Relaxed structures from a DFT study of interstitial O near the interface of amorphous Al2O3 on amorphous InGaZnO4

They can include metastable forms and reference structures, such as a clean host or a free molecule. Learned potentials proposed many of the starting structures, and made any amorphous part.

A periodic cell (Al52Ga20In20O159Zn20, charge -2), relaxed in HSE06:
271
Lattice="11 0 0 0 11 0 0 0 25.6374" pbc="T T T"
O 7.572 9.423 0.213
O 0.278 9.885 0.187
Ga 8.303 3.761 0.288
In 2.56 3.92 0.451
O 5.688 7.146 0.646
Zn 6.909 0.191 0.655
Zn 3.55 0.546 0.701
In 9.422 9.047 1.023
Ga 5.65 5.244 1.06
O 8.929 5.348 1.069
In 10.922 6.113 1.103
In 3.537 7.476 1.086
O 1.368 7.687 1.077
O 5.793 3.174 1.155
O 3.803 5.368 1.223
O 9.136 2.688 1.53
O 3.356 9.771 1.535
O 3.014 2.213 1.64
Zn 0.04 2.865 1.626
O 0.389 0.929 1.68
Zn 1.485 9.63 1.788
O 0.921 4.501 2.152
O 5.761 0.245 2.281
O 8.833 10.514 2.432
O 9.751 7.506 2.481
Ga 5.818 2.066 2.567
O 6.344 5.451 2.825
Ga 10.4 0.225 3.05
Zn 8.489 5.798 2.975
O 4.234 7.677 3.07
Zn 8.881 2.828 3.446
In 4.281 9.848 3.431
Ga 2.821 2.028 3.454
O 0.492 9.713 3.476
O 7.248 1.952 3.686
O 1.275 6.805 3.704
O 4.608 2.584 3.883
Ga 1.448 4.944 3.898
Ga 10.868 7.951 3.893
O 2.88 0.312 4.026
Zn 5.038 4.58 4.054
In 6.03 7.237 4.101
In 7.367 10.879 4.111
O 9.385 4.5 4.199
O 6.07 9.291 4.308
O 10.188 1.461 4.364
O 1.627 3.054 4.361
O 3.261 5.143 4.556
Zn 3.043 7.12 4.571
O 7.904 6.759 4.809
Zn 1.709 10.133 5.069
O 3.184 8.909 5.274
O 8.786 10.124 5.432
Ga 5.536 2.286 5.612
Zn 10.926 3.255 5.575
O 6.177 4.033 5.559
O 10.578 8.129 5.652
O 0.855 5.047 5.788
O 6.446 0.765 5.87
In 8.252 4.81 5.94
O 5.041 6.761 5.945
In 9.764 0.718 6.315
In 8.553 8.199 6.329
In 2.662 4.061 6.363
O 3.892 2.299 6.521
O 9.281 2.88 6.582
Zn 0.205 6.603 6.73
O 0.827 10.793 6.698
In 4.623 8.585 6.838
Zn 2.41 1.068 7.163
O 1.133 2.679 7.15
O 9.301 6.341 7.232
O 6.762 8.729 7.342
Zn 5.592 5.43 7.361
O 4.356 10.593 7.426
O 1.543 7.686 7.658
O 7.352 4.569 7.834
In 6.534 10.903 7.799
O 3.945 4.504 7.927
Ga 0.766 9.333 7.916
O 8.582 0.68 7.983
In 8.043 2.688 8.444
O 6.016 1.956 8.505
Ga 4.304 2.731 8.512
O 10.103 9.121 8.681
Zn 8.598 5.616 8.941
O 2.96 1.482 9.005
In 0.352 3.048 9.032
O 4.299 8.447 8.982
O 5.887 6.221 9.233
Ga 3.788 10.29 9.181
O 1.94 9.872 9.296
Zn 2.356 7.545 9.412
O 9.499 3.874 9.513
O 7.285 10.019 9.638
In 6.43 8.189 9.657
O 10.787 1.194 9.819
In 9.128 10.891 9.928
O 1.805 3.982 10.075
Zn 1.537 0.513 10.217
O 8.421 7.05 10.247
Ga 10.059 7.983 10.194
O 4.588 3.464 10.338
Ga 4.773 5.342 10.381
O 0.551 6.977 10.442
O 4.902 10.981 10.372
O 7.944 1.716 10.513
Zn 5.978 1.569 10.649
O 3.272 6.482 10.736
Ga 2.968 3.002 11.237
O 9.897 9.441 11.367
In 9.217 2.884 11.606
In 1.305 5.412 11.622
O 2.134 1.448 11.761
O 5.81 8.55 11.934
O 5.516 5.957 12.004
Zn 7.575 6.292 11.983
Ga 4.183 7.631 11.966
O 3.231 9.333 11.967
O 10.963 3.761 12.133
Zn 4.834 10.563 12.267
O 5.093 1.566 12.433
O 8.178 4.529 12.425
O 2.894 4.282 12.529
O 10.096 1.275 12.91
Ga 0.941 1.312 13.141
Ga 9.756 8.938 13.112
O 8.226 7.823 13.191
Zn 4.297 5.146 13.428
Ga 2.17 9.103 13.406
O 3.356 7.201 13.542
O 0.495 8.23 13.546
O 0.637 5.576 13.719
Ga 6.583 8.525 13.687
Ga 5.855 2.259 13.869
Al 0.021 3.972 13.883
O 7.7 2.291 13.962
O 6.165 10.273 14.034
O 1.451 10.77 13.995
Al 7.867 4.112 14.098
O 5.875 4.104 14.212
O 1.057 2.651 14.38
O 9.472 9.957 14.597
In 9.241 1.095 14.833
Al 0.611 6.925 14.761
O 9.544 3.847 14.869
O 7.581 5.595 15.083
O 3.016 9.167 15.128
O 5.728 7.622 15.176
Al 3.68 7.475 15.347
O 5.298 1.502 15.494
O 4.135 5.685 15.479
Al 5.87 5.442 15.677
O 10.168 7.214 15.711
Al 1.904 10.42 15.716
Al 6.151 10.949 15.651
O 1.981 6.743 15.809
O 3.067 3.388 15.943
Al 9.793 8.974 16.036
O 7.791 0.296 16.238
Al 1.395 2.523 16.153
Al 2.505 5.047 16.186
Al 8.583 6.515 16.221
O 2.227 0.984 16.359
O 8.165 8.293 16.418
O 0.417 9.657 16.433
O 10.538 1.868 16.456
O 0.716 4.255 16.48
Al 4.559 2.737 16.556
Al 9.87 3.57 16.706
O 5.5 9.76 16.775
O 5.745 4.041 16.879
Al 6.445 8.177 16.874
O 8.088 2.775 17.25
O 8.948 5.098 17.264
O 6.738 6.351 17.32
O 3.991 7.676 17.322
Al 7.301 4.283 17.655
O 2.701 10.132 17.724
Al 7.88 1.126 17.791
O 2.603 5.214 17.949
Al 4.195 9.322 17.862
O 4.243 1.887 18.036
Al 0.953 9.543 18.133
Al 2.591 1.006 18.213
O 1.523 2.51 18.156
Al 2.761 6.888 18.355
Al 1.113 4.303 18.507
O 10.28 3.458 18.567
O 1.37 7.911 18.589
O 10.196 9.06 18.65
O 6.468 0.509 18.675
Al 10.874 1.77 18.721
O 6.664 8.459 18.691
O 9.31 0.782 18.769
O 0.844 0.166 18.885
O 0.089 5.724 18.9
Al 7.181 6.767 19.119
Al 9.444 5.013 19.227
O 8.914 6.807 19.335
Al 10.677 7.401 19.296
O 7.451 4.696 19.36
Al 5.09 1.452 19.538
O 4.535 9.334 19.65
Al 9.479 10.286 19.686
Al 6.367 9.933 19.79
O 3.298 0.81 19.967
O 3.463 6.755 19.979
O 1.839 4.242 20.316
O 5.943 6.356 20.337
O 0.42 1.871 20.514
O 5.969 2.763 20.477
O 7.98 10.126 20.503
Al 4.854 7.737 20.743
Al 0.965 0.165 20.762
Al 6.146 4.593 20.778
O 5.574 0.31 20.914
O 2.013 9.691 20.856
O 9.748 4.682 20.958
Al 2.933 5.444 21.021
O 0.078 7.427 21.023
Al 3.712 10.368 20.995
O 10.41 10.378 21.132
Al 1.305 3.002 21.446
O 6.207 8.739 21.456
O 4.36 4.541 21.613
Al 6.592 1.626 21.826
Al 0.056 5.734 21.808
Al 1.637 8.125 21.772
O 3.63 8.287 22.002
O 1.838 6.265 22.143
Al 7.583 9.589 22.134
O 8.249 2.315 22.252
O 7.165 4.825 22.303
Al 8.847 4.173 22.391
O 2.681 2.432 22.484
O 1.013 0.401 22.573
O 0.456 3.972 22.621
O 3.856 10.905 22.774
Al 4.139 3.337 22.892
Al 10.598 10.207 22.898
O 6.992 0.072 23.015
O 9.042 9.043 22.994
O 5.599 2.362 23.122
O 9.78 5.901 23.091
Al 2.474 0.845 23.317
O 0.744 8.805 23.266
O 5.019 6.43 23.565
Al 4.145 7.901 23.626
Al 6.557 5.729 23.706
Al 9.265 7.426 23.746
Al 5.346 10.805 23.732
Al 8.687 1.698 23.871
O 9.982 0.511 24.178
O 9.305 3.519 24.181
O 7.568 7.124 24.181
O 5.37 9.099 24.241
Al 0.09 3.908 24.303
O 4.048 3.447 24.654
O 2.829 8.019 24.748
O 2.158 0.534 24.974
Al 5.703 2.61 25.013
Al 1.044 8.362 24.993
O 6.673 4.572 25.086
O 5.185 0.785 25.208
O 7.489 1.929 25.17
O 0.978 5.117 25.184
O 10.251 7.64 25.201
Al 6.548 8.176 25.197
O 0.59 2.555 25.3
Al 0.442 0.725 25.477

A periodic cell (Al52Ga20In20O158Zn20), relaxed in r2SCAN:
270
Lattice="11 0 0 0 11 0 0 0 25.6374" pbc="T T T"
O 7.584 9.461 0.249
Ga 8.294 3.724 0.347
O 0.291 9.894 0.255
In 2.565 3.899 0.521
Zn 6.94 0.237 0.646
Zn 3.559 0.531 0.678
O 5.698 7.174 0.683
Ga 5.712 5.283 1.091
O 8.975 5.297 1.121
In 3.561 7.436 1.102
O 1.393 7.689 1.143
In 9.421 9.059 1.081
O 5.902 3.192 1.19
In 10.951 6.111 1.196
O 3.855 5.324 1.332
O 3.344 9.813 1.611
O 3.066 2.151 1.682
O 9.052 2.619 1.652
Zn 10.959 2.857 1.666
O 0.407 0.94 1.759
Zn 1.469 9.596 1.849
O 0.937 4.418 2.212
O 5.896 0.27 2.353
Ga 5.902 2.091 2.596
O 9.687 7.514 2.556
O 8.859 10.511 2.559
O 6.408 5.526 2.873
Zn 8.466 5.775 3.002
Ga 10.422 0.263 3.145
O 4.276 7.619 3.117
In 4.334 9.768 3.43
Ga 2.913 2.038 3.486
O 0.489 9.71 3.55
Zn 8.928 2.821 3.58
O 1.103 6.697 3.72
O 7.216 2.038 3.934
O 4.668 2.695 3.857
Zn 4.965 4.697 3.98
Ga 1.339 4.836 3.996
Ga 10.784 7.946 3.994
O 9.393 4.533 4.244
In 7.408 10.845 4.17
O 3.106 0.364 4.312
In 6.075 7.233 4.344
Zn 2.896 7.099 4.386
O 6.091 9.283 4.351
O 10.148 1.414 4.535
O 1.676 2.941 4.452
O 3.194 5.149 4.598
O 7.97 6.843 5.067
Zn 1.622 10.182 5.129
O 3.017 8.854 5.208
Ga 5.872 2.483 5.457
O 6.263 4.264 5.492
Zn 0.052 2.94 5.747
O 8.642 10.11 5.695
O 10.674 8.106 5.789
O 6.165 0.696 5.852
O 0.802 4.87 5.864
In 8.359 4.879 6.025
Zn 4.051 0.506 6.053
O 5.031 6.775 6.136
In 2.713 3.954 6.404
O 4.189 2.378 6.483
In 9.742 0.576 6.654
In 8.701 8.191 6.69
O 0.715 10.721 6.744
O 9.356 2.721 6.792
Zn 0.283 6.478 6.763
In 3.877 8.186 7.059
O 1.292 2.632 7.349
Zn 5.625 5.373 7.404
O 9.431 6.206 7.415
O 4.377 10.228 7.38
O 1.769 7.563 7.611
Ga 0.771 9.16 7.804
In 6.503 10.772 7.78
O 7.349 4.462 7.853
O 7.026 8.73 7.866
O 3.971 4.46 7.991
O 8.455 0.423 8.329
Zn 1.573 0.851 8.535
Ga 4.4 2.671 8.478
O 10.09 8.846 8.48
O 6.084 1.856 8.557
In 8.082 2.591 8.56
In 0.234 3.33 9.022
Zn 8.397 5.599 9.045
O 3.4 1.189 9.054
O 1.896 9.878 9.13
O 10.833 1.281 9.239
O 4.113 8.352 9.163
O 5.854 6.139 9.3
Ga 3.79 10.29 9.27
Zn 2.216 7.653 9.647
O 9.377 3.938 9.679
In 6.247 8.172 9.726
O 5.631 10.418 9.927
O 1.796 4.045 10.062
Ga 9.962 7.928 10.1
O 8.278 7.107 10.265
In 9.52 0.241 10.406
O 4.571 3.379 10.351
Ga 4.668 5.25 10.377
O 0.485 6.981 10.44
Zn 6.023 1.387 10.528
O 7.975 1.706 10.625
O 3.184 6.392 10.805
Ga 2.901 2.923 11.172
O 9.732 9.379 11.276
O 2.097 1.365 11.474
In 1.308 5.383 11.676
In 9.123 3.025 11.751
O 3.391 9.314 11.787
Zn 7.482 6.361 11.997
Ga 4.214 7.486 12.003
O 5.902 8.451 12
O 5.414 5.904 12.052
Zn 5.033 10.327 12.237
O 5.213 1.232 12.252
O 10.941 3.746 12.256
O 10.105 1.036 12.441
O 8.081 4.642 12.469
O 2.878 4.141 12.559
Ga 0.952 1.254 12.833
Ga 9.807 8.933 13.073
O 8.305 7.781 13.256
Ga 2.282 9.135 13.269
O 0.542 8.27 13.408
Zn 4.372 4.829 13.453
O 3.219 7.359 13.52
Ga 5.974 1.996 13.691
O 7.846 2.197 13.742
O 0.677 5.597 13.696
Ga 6.69 8.475 13.801
O 1.49 10.761 13.822
O 5.893 3.797 14.059
Al 0.058 3.994 14.063
Al 7.731 4.094 14.103
O 6.271 10.228 14.062
O 0.771 2.361 14.303
O 9.523 9.993 14.544
In 9.378 1.106 14.746
Al 0.667 7.004 14.66
O 9.422 3.849 14.856
O 7.442 5.609 15.074
O 3.082 9.259 15.088
O 5.723 7.634 15.241
O 4.117 5.708 15.338
Al 3.627 7.534 15.324
O 5.354 1.461 15.392
O 10.206 7.27 15.596
Al 1.898 10.47 15.559
Al 6.214 10.94 15.676
O 3.056 3.386 15.775
O 1.972 6.797 15.788
Al 5.806 5.736 15.859
Al 1.378 2.499 16.039
O 0.673 4.24 16.02
Al 8.65 6.518 16.046
Al 9.82 9.018 16.023
Al 2.448 5.046 16.059
O 7.865 0.325 16.212
O 2.228 0.99 16.287
O 8.184 8.281 16.342
Al 4.598 2.78 16.39
O 0.456 9.701 16.356
O 10.511 1.883 16.501
Al 9.803 3.591 16.673
O 5.723 4.137 16.798
O 5.539 9.774 16.806
Al 6.518 8.245 16.947
O 8.064 2.839 17.238
O 8.933 5.176 17.203
O 3.963 7.684 17.293
O 6.648 6.421 17.392
Al 7.272 4.355 17.629
O 2.736 10.192 17.74
Al 7.909 1.173 17.764
O 2.519 5.204 17.838
O 4.29 1.956 17.912
Al 4.188 9.331 17.85
O 1.536 2.588 18.046
Al 2.635 1.066 18.132
Al 0.991 9.607 18.068
Al 2.724 6.88 18.312
O 10.324 3.535 18.497
O 6.491 0.56 18.642
Al 10.883 1.804 18.637
O 1.375 7.968 18.551
O 10.193 9.116 18.568
Al 1.165 4.308 18.651
O 6.763 8.528 18.726
O 0.858 0.22 18.837
O 9.315 0.84 18.774
O 0.134 5.763 18.9
Al 9.466 5.068 19.217
Al 7.213 6.812 19.164
O 7.474 4.763 19.342
O 8.953 6.854 19.346
Al 10.707 7.462 19.276
Al 5.12 1.543 19.458
O 4.56 9.362 19.641
Al 9.482 10.32 19.662
Al 6.387 9.996 19.792
O 3.34 0.925 19.887
O 3.452 6.748 19.935
O 1.886 4.246 20.353
O 5.952 6.409 20.362
O 0.448 1.932 20.453
O 5.993 2.823 20.458
O 7.994 10.193 20.523
Al 0.973 0.213 20.721
Al 4.839 7.782 20.743
Al 6.162 4.642 20.794
O 5.569 0.377 20.875
O 9.781 4.719 20.947
O 2.081 9.777 20.866
Al 3.764 10.512 20.935
O 0.12 7.494 21.009
Al 2.955 5.487 21.06
O 10.445 10.379 21.097
Al 1.301 3.006 21.489
O 6.196 8.793 21.477
O 4.382 4.588 21.651
Al 6.601 1.673 21.822
Al 0.059 5.797 21.815
Al 1.676 8.181 21.779
O 3.613 8.215 22.027
Al 7.595 9.619 22.143
O 1.825 6.277 22.166
O 8.275 2.345 22.259
O 7.201 4.862 22.311
Al 8.888 4.2 22.399
O 1.002 0.482 22.543
O 2.698 2.466 22.516
O 0.43 3.97 22.656
O 3.873 10.935 22.76
Al 4.147 3.383 22.934
Al 10.616 10.242 22.881
O 6.984 0.103 23.014
O 9.062 9.076 23.005
O 5.621 2.416 23.136
O 9.789 5.944 23.097
Al 2.475 0.858 23.314
O 0.777 8.86 23.289
O 5.032 6.419 23.648
Al 6.59 5.748 23.727
Al 4.149 7.888 23.654
Al 5.351 10.811 23.741
Al 9.279 7.461 23.78
Al 8.721 1.724 23.877
O 10.009 0.525 24.206
O 9.319 3.537 24.229
O 7.585 7.155 24.222
O 5.362 9.111 24.269
Al 0.104 3.926 24.353
O 4.06 3.451 24.712
O 2.835 8.025 24.792
O 2.154 0.53 24.976
Al 5.726 2.636 25.027
Al 1.048 8.374 25.021
O 6.698 4.591 25.111
O 5.201 0.798 25.23
O 7.514 1.933 25.181
O 1.003 5.134 25.245
O 10.272 7.649 25.245
Al 6.556 8.208 25.227
O 0.588 2.567 25.376
Al 0.449 0.728 25.524
